Relaxed point defects in CuYO2 (R-3m)

Each is one defect in a periodic cell, named by the atoms that it adds and removes. Nearby atoms may have rearranged, and its site needn't be the most stable one. Unless it was free, the lattice is the bulk crystal's, which may come from another functional.

One O vacancy (Cu16O31Y16, charge +2), loosely relaxed in r2SCAN:
63
Lattice="7.0656 -4.0793 -5.6671 0 8.1586 -5.6671 7.0656 4.0793 5.6671" pbc="T T T"
Y 7.066 6.289 -8.24
O 7.061 2.12 -7.577
O 5.363 5.022 -7.548
O 8.772 5.033 -7.532
Cu 7.078 -2.813 -5.99
Cu 7.059 2.136 -5.74
Cu 5.333 4.989 -5.714
Cu 8.8 5.008 -5.698
Cu 12.272 5.014 -5.653
Cu 3.524 8.132 -5.699
Cu 10.585 8.132 -5.701
Cu 5.42 -1.088 -5.642
Cu 8.718 -1.086 -5.647
Cu 1.861 5.028 -5.641
O 7.062 2.036 -3.925
O 10.613 2.035 -3.852
O 5.29 5.057 -3.899
O 8.84 5.065 -3.883
O 3.489 8.105 -3.881
O 10.627 8.109 -3.884
O 5.371 -1.053 -3.836
O 8.753 -1.053 -3.841
O 3.526 2.031 -3.848
O 1.805 5.099 -3.825
O 12.319 5.09 -3.838
O 7.069 8.229 -3.82
Y 5.296 1.043 -2.86
Y 8.84 1.047 -2.874
Y 5.338 7.128 -2.916
Y 8.797 7.132 -2.894
Y 3.53 10.166 -2.873
Y 10.593 10.166 -2.871
Y 3.565 4.033 -2.823
Y 10.568 4.034 -2.818
Y 7.064 4.066 -2.838
Y 1.919 7.04 -2.689
Y 12.209 7.034 -2.713
Y 7.067 10.203 -2.659
O 10.575 -0.033 -1.852
O 3.552 -0.032 -1.849
O 7.074 0.112 -1.763
O 1.745 3.047 -1.791
O 5.316 3.032 -1.795
O 8.814 3.031 -1.798
O 12.387 3.049 -1.786
O 3.619 6.081 -1.792
O 7.062 6.114 -1.848
O 10.528 6.085 -1.787
O 5.236 9.122 -1.799
O 8.892 9.129 -1.787
Cu 7.084 0.159 0.046
Cu 5.361 2.996 0.024
Cu 8.768 2.986 0.02
Cu 3.607 6.144 0.014
Cu 7.057 6.127 -0.029
Cu 10.55 6.154 0.018
O 5.331 3.008 1.844
O 8.796 3.007 1.838
O 7.063 6.113 1.789
Y 5.305 5.061 2.802
Y 8.827 5.059 2.79
Y 7.062 8.149 2.767
O 7.069 4.112 3.96

One O vacancy (Cu16O31Y16, charge +1, atomic moments summing to 0.6 μB), loosely relaxed in r2SCAN:
63
Lattice="7.0656 -4.0793 -5.6671 0 8.1586 -5.6671 7.0656 4.0793 5.6671" pbc="T T T"
O 7.064 2.135 -7.583
O 5.35 5.043 -7.536
O 8.787 5.047 -7.532
Cu 3.5 2.105 -5.655
Cu 10.636 2.104 -5.656
Cu 7.064 2.156 -5.747
Cu 1.832 5.038 -5.652
Cu 5.332 5.017 -5.704
Cu 8.804 5.021 -5.7
Cu 12.299 5.036 -5.654
Cu 7.071 -3.388 -5.616
Cu 5.494 -1.214 -5.646
Cu 8.64 -1.214 -5.646
O 7.063 2.045 -3.929
O 5.279 5.074 -3.885
O 8.852 5.077 -3.88
O 3.533 8.145 -3.88
O 10.591 8.145 -3.881
O 5.322 -1.023 -3.837
O 8.808 -1.022 -3.838
O 3.518 2.053 -3.848
O 10.614 2.053 -3.848
O 1.797 5.083 -3.837
O 12.329 5.08 -3.839
O 7.065 8.205 -3.842
Y 5.294 1.04 -2.874
Y 8.838 1.041 -2.875
Y 7.066 4.074 -2.86
Y 5.324 7.136 -2.884
Y 8.806 7.136 -2.88
Y 3.546 4.051 -2.793
Y 10.585 4.05 -2.792
Y 1.875 7.086 -2.798
Y 12.255 7.086 -2.804
Y 7.067 -1.927 -2.718
Y 7.066 10.215 -2.715
O 3.547 -0.009 -1.839
O 10.586 -0.008 -1.84
O 7.066 0.066 -1.8
O 1.737 3.042 -1.792
O 5.324 3.045 -1.805
O 8.809 3.045 -1.805
O 12.395 3.042 -1.792
O 3.558 6.125 -1.802
O 7.065 6.114 -1.844
O 10.577 6.126 -1.801
O 5.262 9.146 -1.799
O 8.869 9.146 -1.798
Cu 3.513 0.007 -0.027
Cu 10.614 0.007 -0.027
Cu 7.068 0.096 0.015
Cu 5.369 3.025 0.014
Cu 8.764 3.023 0.014
Cu 7.064 6.121 -0.026
O 5.325 3.034 1.831
O 8.804 3.033 1.831
O 7.064 6.12 1.79
Y 3.538 2.035 2.805
Y 10.594 2.034 2.806
Y 5.318 5.08 2.836
Y 8.814 5.081 2.834
Y 7.065 8.149 2.802
O 7.068 4.106 3.939

One Y vacancy (Cu16O32Y15, charge -3), relaxed in r2SCAN:
63
Lattice="7.0656 -4.0793 -5.6671 0 8.1586 -5.6671 7.0656 4.0793 5.6671" pbc="T T T"
O 7.067 4.079 -9.535
O 7.064 2.067 -7.542
O 5.324 5.084 -7.541
O 8.81 5.087 -7.539
Cu 5.292 -1.005 -5.668
Cu 8.838 -1.005 -5.668
Cu 7.064 1.875 -5.745
Cu 3.533 2.039 -5.667
Cu 1.775 5.084 -5.668
Cu 5.158 5.177 -5.744
Cu 8.972 5.18 -5.741
Cu 0.001 8.157 -5.667
Cu 7.066 8.158 -5.666
O 7.064 1.712 -3.98
O 5.015 5.26 -3.979
O 9.112 5.26 -3.975
O 5.278 -1.031 -3.856
O 8.851 -1.031 -3.857
O 3.509 2.024 -3.866
O 10.622 2.022 -3.867
O 1.746 5.087 -3.856
O 12.382 5.085 -3.857
O 3.532 8.181 -3.858
O 7.064 8.188 -3.866
O 10.594 8.18 -3.859
Y 7.065 -2.016 -2.872
Y 1.788 7.126 -2.87
Y 12.341 7.127 -2.873
Y 1.787 1.032 -2.795
Y 12.345 1.031 -2.797
Y 5.342 1.087 -2.834
Y 8.787 1.09 -2.834
Y 3.612 4.079 -2.833
Y 10.517 4.078 -2.834
Y 5.339 7.066 -2.834
Y 8.793 7.068 -2.835
Y 7.065 10.174 -2.795
Y 10.599 10.196 -2.835
O 3.536 -0.023 -1.813
O 7.067 -0.032 -1.798
O 10.597 -0.022 -1.813
O 1.748 3.072 -1.812
O 12.384 3.071 -1.813
O 3.508 6.133 -1.799
O 10.623 6.132 -1.8
O 5.279 9.188 -1.812
O 8.852 9.187 -1.812
O 5.02 2.896 -1.693
O 9.114 2.895 -1.689
O 7.067 6.444 -1.692
Cu 3.549 -0.002 -0.002
Cu 10.58 -0.001 -0.002
Cu 3.532 6.118 0.001
Cu 5.29 9.163 -0.001
Cu 5.161 2.978 0.073
Cu 8.97 2.978 0.077
Cu 7.067 6.28 0.074
O 5.321 3.072 1.87
O 8.807 3.073 1.874
O 7.065 6.089 1.871
Y 3.533 2.039 2.832
Y 7.065 8.156 2.832
O 7.065 4.078 3.869

One Y vacancy (Cu16O32Y15, charge -2, atomic moments summing to 1 μB), loosely relaxed in r2SCAN:
63
Lattice="7.0656 -4.0793 -5.6671 0 8.1586 -5.6671 7.0656 4.0793 5.6671" pbc="T T T"
O 7.067 4.078 -9.535
O 7.065 2.063 -7.527
O 5.323 5.087 -7.534
O 8.812 5.088 -7.531
Cu 5.294 -1.006 -5.669
Cu 7.064 1.88 -5.732
Cu 3.532 2.04 -5.668
Cu 5.167 5.17 -5.741
Cu 8.96 5.17 -5.737
Cu 3.548 8.154 -5.665
O 7.064 1.721 -3.975
O 5.021 5.258 -3.985
O 9.111 5.259 -3.98
O 5.28 -1.03 -3.859
O 8.85 -1.029 -3.863
O 3.508 2.028 -3.867
O 10.622 2.025 -3.868
O 1.747 5.086 -3.858
O 12.383 5.085 -3.861
O 3.533 8.181 -3.855
O 7.062 8.189 -3.867
O 10.596 8.182 -3.857
Y 7.067 -2.016 -2.877
Y 1.786 7.126 -2.872
Y 12.345 7.126 -2.876
Y 3.533 -2.038 -2.835
Y 10.596 -2.036 -2.835
Y 1.789 1.026 -2.792
Y 12.341 1.028 -2.795
Y 5.333 1.082 -2.83
Y 8.798 1.082 -2.832
Y 3.611 4.082 -2.832
Y 10.522 4.079 -2.835
Y 5.336 7.068 -2.836
Y 8.794 7.071 -2.839
Y 7.066 10.177 -2.791
O 3.535 -0.025 -1.807
O 7.066 -0.031 -1.799
O 10.598 -0.023 -1.808
O 1.746 3.071 -1.814
O 12.385 3.07 -1.812
O 3.508 6.134 -1.799
O 10.622 6.133 -1.801
O 5.278 9.185 -1.812
O 8.853 9.185 -1.811
O 5.021 2.898 -1.689
O 9.111 2.898 -1.687
O 7.067 6.433 -1.691
Cu 0 0 0
Cu 7.065 0 0
Cu 10.583 0.001 0.001
Cu 1.771 3.074 -0.005
Cu 3.532 6.119 0
Cu 5.292 9.162 -0.002
Cu 8.839 9.163 -0.001
Cu 5.172 2.987 0.068
Cu 8.964 2.985 0.07
Cu 7.066 6.275 0.067
O 5.319 3.068 1.862
O 8.808 3.069 1.864
O 7.065 6.093 1.861
Y 7.063 8.16 2.832
O 7.063 4.081 3.868

One Cu vacancy (Cu15O32Y16, charge -1), loosely relaxed in r2SCAN:
63
Lattice="7.0656 -4.0793 -5.6671 0 8.1586 -5.6671 7.0656 4.0793 5.6671" pbc="T T T"
O 7.059 4.076 -9.444
Y 5.339 3.081 -8.543
Y 8.787 3.083 -8.546
Y 7.065 6.07 -8.547
O 7.067 2.011 -7.471
O 5.276 5.114 -7.472
O 8.856 5.113 -7.475
Cu 3.534 2.04 -5.665
Cu 7.066 2.011 -5.663
Cu 10.599 2.04 -5.664
Cu 5.275 5.114 -5.665
Cu 8.857 5.114 -5.666
Cu 7.066 8.159 -5.663
O 5.292 -1.015 -3.861
O 8.838 -1.017 -3.861
O 3.534 2.041 -3.851
O 7.066 2.044 -3.853
O 1.766 5.092 -3.862
O 5.303 5.098 -3.854
O 8.829 5.097 -3.855
O 12.363 5.088 -3.861
O 3.536 8.163 -3.861
O 10.589 8.162 -3.86
O 10.601 2.038 -3.849
O 7.065 8.163 -3.849
Y 3.535 -2.04 -2.835
Y 5.303 1.014 -2.835
Y 8.831 1.012 -2.834
Y 0.001 4.081 -2.835
Y 3.529 4.086 -2.835
Y 7.068 4.08 -2.835
Y 10.601 4.084 -2.834
Y 5.293 7.141 -2.834
Y 8.838 7.139 -2.835
O 3.543 -0.001 -1.811
O 7.066 -0.003 -1.809
O 10.595 -0.001 -1.811
O 1.771 3.071 -1.811
O 5.302 3.061 -1.82
O 8.832 3.06 -1.816
O 12.364 3.066 -1.813
O 3.53 6.122 -1.81
O 7.067 6.118 -1.818
O 10.6 6.119 -1.81
O 5.296 9.176 -1.811
O 8.837 9.174 -1.813
Cu 3.598 0.002 -0.002
Cu 10.534 0.001 -0.002
Cu 5.274 3.045 -0.008
Cu 8.858 3.045 -0.006
Cu 1.8 3.116 -0.002
Cu 12.333 3.115 -0.003
Cu 7.066 6.15 -0.007
Cu 5.268 9.122 -0.002
Cu 8.863 9.123 -0.004
O 5.274 3.046 1.8
O 8.858 3.045 1.802
O 7.065 6.151 1.8
Y 3.534 2.041 2.832
Y 7.065 2.1 2.878
Y 5.352 5.069 2.877
Y 8.788 5.076 2.875
O 7.076 4.085 3.784

One interstitial O atom (Cu16O33Y16, charge -2), loosely relaxed in r2SCAN:
65
Lattice="7.0656 -4.0793 -5.6671 0 8.1586 -5.6671 7.0656 4.0793 5.6671" pbc="T T T"
Cu 7.113 4.107 -11.25
O 7.071 4.082 -9.444
Y 5.296 3.054 -8.494
Y 8.85 3.053 -8.42
Y 7.071 6.137 -8.421
O 7.028 2.007 -7.473
O 5.251 5.081 -7.478
O 8.899 5.136 -7.537
Cu 5.4 -0.953 -5.657
Cu 8.793 -0.994 -5.683
Cu 7.057 1.919 -5.654
Cu 1.874 5.154 -5.659
Cu 5.192 5.153 -5.659
Cu 8.953 5.168 -5.722
Cu 12.244 5.166 -5.725
Cu 10.597 8.02 -5.722
Cu 3.533 8.104 -5.679
Cu 3.534 2.039 -5.638
Cu 10.598 1.985 -5.584
Cu 7.019 8.185 -5.583
O 8.871 5.12 -3.901
O 12.326 5.118 -3.905
O 10.595 8.116 -3.901
O 5.33 -1.01 -3.842
O 8.634 -0.909 -3.821
O 3.532 2.039 -3.826
O 7.069 2.007 -3.839
O 10.596 2.031 -3.778
O 1.788 5.121 -3.844
O 5.275 5.12 -3.845
O 3.532 7.933 -3.818
O 7.054 8.162 -3.777
Y 7.066 4.081 -2.884
Y 1.779 1.023 -2.761
Y 5.284 1.024 -2.759
Y 8.818 1.002 -2.758
Y 12.376 1.002 -2.756
Y 3.532 4.069 -2.765
Y 10.599 4.084 -2.825
Y 5.28 7.13 -2.753
Y 8.833 7.134 -2.826
Y 7.058 10.217 -2.753
O 3.53 -0.075 -1.875
O 10.595 -0.078 -1.87
O 1.703 3.093 -1.882
O 5.362 3.097 -1.881
O 5.23 9.214 -1.873
O 8.826 3.105 -1.807
O 12.373 3.104 -1.809
O 7.105 6.089 -1.802
O 10.598 6.119 -1.788
O 8.878 9.161 -1.81
O 7.027 0.022 -1.719
O 3.532 6.074 -1.719
Cu 5.341 3.088 -0.015
Cu 8.733 3.126 0.011
Cu 7.073 5.998 0.015
O 3.532 2.041 0.202
O 8.797 3.068 1.825
O 5.495 3.17 1.847
O 7.057 6.085 1.829
Y 3.531 2.042 2.36
Y 10.597 2.046 2.78
Y 7.066 8.159 2.782
O 7.105 4.103 3.949

One interstitial O atom (Cu16O33Y16, charge -1, atomic moments summing to 1 μB), loosely relaxed in r2SCAN:
65
Lattice="7.0656 -4.0793 -5.6671 0 8.1586 -5.6671 7.0656 4.0793 5.6671" pbc="T T T"
Cu 7.101 4.118 -11.262
O 7.067 4.09 -9.456
Y 8.853 3.058 -8.455
Y 7.059 6.119 -8.384
O 7.042 2 -7.497
O 5.251 5.067 -7.454
O 8.905 5.13 -7.527
Cu 8.794 -1.068 -5.659
Cu 5.368 -0.996 -5.653
Cu 7.065 1.97 -5.685
Cu 8.947 5.139 -5.712
Cu 12.251 5.14 -5.715
Cu 10.601 8.054 -5.716
Cu 10.594 2.047 -5.588
Cu 3.529 2.066 -5.644
Cu 1.855 5.095 -5.64
Cu 5.209 5.097 -5.639
Cu 7.017 8.198 -5.597
O 7.091 2.01 -3.875
O 8.875 5.11 -3.893
O 12.321 5.109 -3.897
O 10.597 8.134 -3.897
O 5.327 -1.04 -3.84
O 8.63 -0.933 -3.817
O 10.595 2.028 -3.78
O 3.528 2.066 -3.831
O 1.808 5.095 -3.828
O 5.254 5.094 -3.826
O 3.532 8 -3.849
O 7.056 8.169 -3.79
Y 7.073 4.077 -2.915
Y 1.767 1.016 -2.825
Y 5.298 1.018 -2.835
Y 12.38 1.012 -2.753
Y 10.599 4.079 -2.808
Y 5.276 7.136 -2.786
Y 8.837 7.136 -2.84
Y 12.357 7.135 -2.837
Y 8.815 1.012 -2.749
Y 3.532 4.06 -2.717
Y 7.071 10.199 -2.719
O 10.597 -0.079 -1.868
O 3.535 -0.03 -1.883
O 5.225 9.208 -1.862
O 1.676 3.064 -1.846
O 5.386 3.063 -1.848
O 8.813 3.099 -1.798
O 12.388 3.098 -1.801
O 7.092 6.084 -1.826
O 10.597 6.122 -1.792
O 8.878 9.147 -1.788
O 7.019 0.029 -1.735
O 3.531 6.097 -1.726
Cu 3.543 0.032 -0.031
Cu 5.336 3.002 0.006
Cu 8.768 3.086 0.016
Cu 7.074 6.052 -0.014
O 3.528 2.248 0.218
O 8.802 3.041 1.828
O 5.498 3.144 1.849
O 7.042 6.086 1.795
Y 3.531 2.05 2.464
Y 7.058 8.154 2.747
Y 10.597 2.037 2.816
O 7.108 4.109 3.935

One interstitial Y atom (Cu16O32Y17, charge +3), loosely relaxed in r2SCAN:
65
Lattice="7.0656 -4.0793 -5.6671 0 8.1586 -5.6671 7.0656 4.0793 5.6671" pbc="T T T"
O 7.051 4.073 -9.567
Y 7.064 -0.001 -8.477
Y 5.304 3.066 -8.481
Y 3.535 6.108 -8.486
Y 10.598 6.118 -8.083
O 7.114 2.04 -7.477
O 5.32 5.14 -7.471
O 8.764 5.061 -7.425
Cu 5.461 -0.984 -5.666
Cu 7.116 1.883 -5.67
Cu 3.533 2.041 -5.661
Cu 1.881 5.221 -5.669
Cu 5.181 5.221 -5.666
Cu 8.083 -0.586 -5.602
Cu 8.78 5.064 -5.611
Cu 3.532 7.286 -5.606
O 9.033 -1.134 -3.99
O 3.533 8.399 -3.997
O 5.274 -1.009 -3.856
O 7.041 2.055 -3.862
O 10.597 2.055 -3.9
O 1.761 5.077 -3.859
O 5.3 5.073 -3.858
O 7.08 8.152 -3.899
O 3.532 2.041 -3.847
O 8.796 5.079 -3.802
O 12.398 5.081 -3.799
O 10.598 8.196 -3.807
Y 7.078 -2.056 -2.882
Y 5.319 1.009 -2.882
Y 8.85 1.02 -2.884
Y 3.529 4.104 -2.882
Y 1.76 7.164 -2.887
Y 5.305 7.163 -2.886
Y 7.069 4.077 -2.813
Y 10.595 4.072 -2.812
Y 8.828 7.14 -2.815
O 7.111 -0.025 -1.873
O 3.533 6.176 -1.876
O 10.597 0.081 -1.762
O 8.806 3.022 -1.804
O 12.388 3.022 -1.806
O 7.019 6.116 -1.81
O 10.6 6.118 -1.802
O 5.367 9.139 -1.756
O 8.813 9.217 -1.808
O 3.527 0.232 -1.552
O 1.954 2.949 -1.559
O 5.104 2.951 -1.556
Cu 3.533 6.18 -0.052
Cu 7.114 -0.025 -0.05
Y 3.533 2.038 0.024
Cu 8.667 3.095 0.002
Cu 7.01 5.962 -0.003
Cu 10.598 0.058 0.052
Cu 6.047 3.499 0.065
Cu 5.349 9.144 0.059
O 5.092 2.942 1.676
O 8.856 3.069 1.811
O 7.083 6.136 1.805
Y 7.05 2.023 2.785
Y 5.277 5.097 2.783
Y 8.807 5.09 2.781
O 7.02 4.053 3.792
Cu 7.015 4.055 5.616

One interstitial Y atom (Cu16O32Y17, charge +2, atomic moments summing to 0.8 μB), relaxed in r2SCAN:
65
Lattice="7.0656 -4.0793 -5.6671 0 8.1586 -5.6671 7.0656 4.0793 5.6671" pbc="T T T"
O 7.05 4.068 -9.591
Y 5.307 3.065 -8.485
Y 7.061 0.006 -8.438
Y 3.534 6.118 -8.439
Y 10.604 6.122 -8.063
O 7.116 2.068 -7.441
O 5.35 5.132 -7.447
O 8.753 5.058 -7.423
Cu 5.425 -1.01 -5.674
Cu 1.833 5.221 -5.673
Cu 7.98 -0.554 -5.593
Cu 7.113 1.935 -5.629
Cu 8.733 5.049 -5.602
Cu 5.239 5.2 -5.634
Cu 3.528 7.246 -5.593
O 9.017 -1.146 -3.999
O 3.514 8.377 -3.983
O 5.269 -1.016 -3.859
O 3.521 2.031 -3.858
O 10.597 2.059 -3.935
O 1.751 5.075 -3.857
O 7.08 8.146 -3.933
O 7.032 2.098 -3.816
O 5.332 5.043 -3.82
O 8.775 5.07 -3.79
O 12.422 5.093 -3.817
O 10.619 8.211 -3.814
Y 7.085 -2.054 -2.905
Y 5.311 1.014 -2.871
Y 8.862 1.03 -2.893
Y 3.532 4.093 -2.88
Y 1.763 7.163 -2.895
Y 5.324 7.157 -2.888
Y 10.602 4.075 -2.844
Y 8.829 7.147 -2.837
Y 7.083 4.091 -2.641
O 7.121 -0.03 -1.898
O 3.536 6.176 -1.896
O 10.619 0.09 -1.781
O 8.898 3.001 -1.814
O 12.37 3.001 -1.816
O 10.603 6.121 -1.817
O 7.047 6.203 -1.807
O 5.39 9.156 -1.784
O 8.785 9.218 -1.816
O 3.532 0.19 -1.549
O 5.002 2.893 -1.531
O 1.939 2.959 -1.535
Cu 7.123 -0.024 -0.079
Cu 3.546 6.179 -0.079
Cu 10.628 0.093 0.038
Y 3.511 2.05 0.041
Cu 8.629 3.15 0.012
Cu 7.039 5.89 0.019
Cu 10.582 6.104 -0.007
Cu 5.402 9.161 0.035
Cu 6.123 3.526 0.086
O 4.984 2.883 1.654
O 8.93 3.074 1.844
O 7.125 6.198 1.851
Y 7.054 2.039 2.678
Y 5.29 5.087 2.686
Y 8.8 5.08 2.792
O 6.984 4.03 3.758
Cu 6.988 4.027 5.587

O in place of one Y atom (Cu16O33Y15, charge -1, atomic moments summing to 2 μB), loosely relaxed in r2SCAN:
64
Lattice="7.0656 -4.0793 -5.6671 0 8.1586 -5.6671 7.0656 4.0793 5.6671" pbc="T T T"
O 7.087 4.121 -9.595
Y 10.568 6.107 -8.492
Y 3.516 6.111 -8.417
O 7.003 2.103 -7.604
O 5.314 5.022 -7.556
O 8.791 5.08 -7.525
Cu 6.96 1.94 -5.812
Cu 5.131 5.034 -5.761
Cu 10.626 2.148 -5.688
Cu 3.616 2.183 -5.716
Cu 8.98 5.157 -5.735
O 6.984 1.726 -4.06
O 4.991 5.204 -4.014
O 9.138 5.268 -3.983
O 8.813 -1.087 -3.925
O 3.521 2.054 -3.919
O 10.598 2.086 -3.879
O 12.335 5.027 -3.879
O 3.481 8.207 -3.91
O 7.079 8.245 -3.92
O 10.521 8.245 -3.928
O 5.249 -1.046 -3.828
O 1.727 5.062 -3.831
Y 8.756 0.99 -3.124
Y 5.293 7.08 -2.966
Y 12.334 7.139 -3.044
Y 7.036 -2.036 -2.852
Y 1.761 7.123 -2.893
Y 12.319 1.035 -2.823
Y 5.31 1.087 -2.84
Y 3.587 4.078 -2.795
Y 10.525 4.127 -2.786
Y 14.103 4.081 -2.806
Y 8.773 7.071 -2.832
Y 7.033 10.165 -2.712
O 3.461 0.016 -1.86
O 10.494 0.032 -1.865
O 1.715 2.992 -1.87
O 10.679 6.259 -1.852
O 7.119 0.009 -1.844
O 12.331 3.053 -1.78
O 3.514 6.171 -1.823
O 5.224 9.145 -1.828
O 8.829 9.16 -1.774
O 8.848 2.763 -1.705
O 5.001 2.88 -1.66
O 6.979 6.528 -1.747
O 8.924 4.133 -1.144
Cu 0.064 0.093 -0.057
Cu 3.438 0.078 -0.052
Cu 10.364 0.179 -0.059
Cu 1.735 2.929 -0.067
Cu 7.231 0.171 -0.046
Cu 12.347 3.029 0.03
Cu 6.95 6.381 0.007
Cu 5.233 9.031 -0.021
Cu 8.83 9.11 0.03
Cu 8.869 2.421 0.095
Cu 5.162 2.962 0.093
O 8.79 2.957 1.829
O 6.994 6.124 1.793
O 5.294 3.057 1.887
Y 8.821 5.095 2.706
O 7.069 4.119 3.811

O in place of one Y atom (Cu16O33Y15, charge -3), loosely relaxed in r2SCAN:
64
Lattice="7.0656 -4.0793 -5.6671 0 8.1586 -5.6671 7.0656 4.0793 5.6671" pbc="T T T"
O 7.054 4.11 -9.549
Y 10.585 6.145 -8.458
O 7.058 2.107 -7.631
O 5.341 5.114 -7.535
O 8.776 5.111 -7.537
Cu 7.076 1.681 -5.915
Cu 5.273 -0.962 -5.674
Cu 8.838 -0.946 -5.668
Cu 3.528 2.042 -5.656
Cu 10.558 2.038 -5.659
Cu 12.343 5.12 -5.671
Cu 5.155 5.228 -5.741
Cu 8.948 5.212 -5.741
Cu 7.046 8.151 -5.647
O 7.063 1.193 -4.21
O 4.989 5.309 -3.979
O 9.105 5.295 -3.977
O 5.233 -1.002 -3.856
O 3.517 2.033 -3.855
O 10.591 2.03 -3.859
O 1.75 5.122 -3.877
O 12.355 5.122 -3.869
O 7.05 8.208 -3.851
O 8.884 -0.999 -3.85
O 3.545 8.221 -3.829
O 10.576 8.219 -3.829
O 7.066 2.45 -3.333
Y 7.057 -1.975 -2.928
Y 1.787 7.17 -2.9
Y 12.324 7.169 -2.887
Y 3.531 -2.011 -2.793
Y 1.778 1.068 -2.761
Y 12.334 1.062 -2.775
Y 3.583 4.111 -2.849
Y 10.52 4.11 -2.848
Y 5.33 7.09 -2.808
Y 8.782 7.089 -2.822
Y 7.056 10.203 -2.794
Y 5.312 1.119 -2.737
Y 8.807 1.114 -2.726
O 3.529 0.012 -1.772
O 7.056 -0.046 -1.776
O 10.597 0.008 -1.771
O 1.705 3.12 -1.819
O 12.407 3.114 -1.826
O 3.481 6.16 -1.793
O 10.623 6.158 -1.791
O 5.285 9.206 -1.805
O 8.832 9.203 -1.814
O 7.059 6.429 -1.695
O 4.844 2.91 -1.605
O 9.287 2.895 -1.59
Cu 3.56 0.038 0.033
Cu 10.578 0.038 0.034
Cu 14.111 0.027 -0.005
Cu 8.832 9.188 -0.013
Cu 5.056 2.998 0.139
Cu 7.065 6.272 0.067
Cu 9.063 3.004 0.152
O 5.306 3.101 1.917
O 8.805 3.112 1.93
O 7.058 6.088 1.86
Y 7.055 8.172 2.749
O 7.053 4.108 3.872

O in place of one Y atom (Cu16O33Y15, charge -2, atomic moments summing to 1 μB), loosely relaxed in r2SCAN:
64
Lattice="7.0656 -4.0793 -5.6671 0 8.1586 -5.6671 7.0656 4.0793 5.6671" pbc="T T T"
O 7.055 4.114 -9.551
Y 3.529 6.148 -8.455
Y 10.582 6.148 -8.455
O 7.057 2.108 -7.627
O 5.338 5.113 -7.527
O 8.78 5.11 -7.526
Cu 7.068 1.69 -5.91
Cu 5.274 -0.963 -5.672
Cu 8.836 -0.951 -5.672
Cu 3.536 2.047 -5.658
Cu 10.56 2.044 -5.66
Cu 1.77 5.112 -5.676
Cu 12.34 5.119 -5.674
Cu 5.167 5.215 -5.736
Cu 8.943 5.208 -5.734
Cu 7.048 8.151 -5.645
O 7.061 1.203 -4.207
O 5.009 5.298 -3.981
O 9.098 5.295 -3.978
O 5.233 -1.006 -3.856
O 8.884 -1.003 -3.857
O 3.519 2.035 -3.856
O 10.589 2.032 -3.859
O 1.754 5.117 -3.875
O 12.353 5.118 -3.874
O 3.545 8.222 -3.829
O 7.05 8.213 -3.85
O 10.575 8.221 -3.83
O 7.061 2.452 -3.324
Y 7.06 -1.978 -2.926
Y 3.583 4.114 -2.855
Y 10.528 4.113 -2.855
Y 1.781 7.167 -2.9
Y 12.33 7.165 -2.892
Y 1.779 1.067 -2.763
Y 12.334 1.065 -2.773
Y 5.331 7.091 -2.81
Y 8.781 7.096 -2.819
Y 7.058 10.203 -2.78
Y 5.31 1.108 -2.747
Y 8.804 1.102 -2.74
O 3.529 0.012 -1.77
O 7.055 -0.048 -1.774
O 10.593 0.01 -1.77
O 1.713 3.119 -1.821
O 12.399 3.114 -1.822
O 3.484 6.159 -1.795
O 10.622 6.158 -1.793
O 5.28 9.206 -1.806
O 8.835 9.205 -1.809
O 7.06 6.424 -1.689
O 4.849 2.908 -1.595
O 9.269 2.902 -1.59
Cu 3.562 0.034 0.034
Cu 10.569 0.035 0.034
Cu 14.114 0.033 -0.007
Cu 5.057 3.004 0.136
Cu 9.056 3.009 0.141
Cu 7.063 6.262 0.065
O 5.307 3.1 1.907
O 8.804 3.109 1.913
O 7.057 6.095 1.857
Y 7.053 8.18 2.76
O 7.053 4.111 3.869

O in place of one Y atom (Cu16O33Y15, charge -4, atomic moments summing to 0.9 μB), relaxed in r2SCAN:
64
Lattice="7.0656 -4.0793 -5.6671 0 8.1586 -5.6671 7.0656 4.0793 5.6671" pbc="T T T"
O 7.051 4.156 -9.565
Y 3.529 6.171 -8.386
Y 7.041 0.041 -8.107
O 7.077 2.316 -7.458
O 5.346 5.119 -7.485
O 8.786 5.112 -7.517
O 6.898 0.112 -5.894
Cu 7.033 -3.981 -5.692
Cu 3.525 2.1 -5.68
Cu 10.518 2.085 -5.676
Cu 5.206 5.207 -5.689
Cu 8.916 5.19 -5.718
Cu 8.822 -0.974 -5.596
Cu 7.126 2.011 -5.623
Cu 12.43 5.083 -5.564
O 9.081 5.321 -3.958
O 10.548 2.049 -3.885
O 3.535 2.062 -3.887
O 5.03 5.319 -3.93
O 5.231 -1.009 -3.78
O 7.101 1.98 -3.814
O 1.673 5.086 -3.752
O 3.563 8.249 -3.809
O 7.048 8.241 -3.827
O 10.58 8.259 -3.802
O 8.867 -0.962 -3.749
O 12.433 5.1 -3.746
Y 7.059 -1.962 -2.872
Y 12.333 1.07 -2.879
Y 1.767 7.173 -2.911
Y 12.356 7.18 -2.873
Y 10.586 -1.986 -2.763
Y 1.79 1.09 -2.804
Y 5.351 1.142 -2.842
Y 3.592 4.109 -2.814
Y 10.51 4.106 -2.84
Y 5.329 7.117 -2.775
Y 8.788 7.122 -2.805
Y 8.781 1.143 -2.747
Y 7.056 10.217 -2.726
O 7.039 0.009 -1.765
O 10.635 0.043 -1.762
O 3.53 0.06 -1.766
O 1.876 3.027 -1.779
O 12.206 2.975 -1.821
O 3.481 6.185 -1.802
O 10.621 6.181 -1.808
O 5.007 2.931 -1.681
O 5.284 9.227 -1.714
O 8.824 9.217 -1.717
O 9.129 2.965 -1.632
O 7.068 6.522 -1.629
Cu 3.572 0.142 0.044
Cu 7.025 0.057 0.036
Cu 10.612 0.142 0.049
Cu 12.337 3.046 0.031
Cu 5.112 2.939 0.09
Cu 9.028 2.985 0.136
Cu 7.08 6.433 0.149
Cu 8.745 9.138 0.1
O 5.312 3.049 1.886
O 8.811 3.077 1.929
O 7.073 6.214 1.943
O 7.047 4.14 3.846
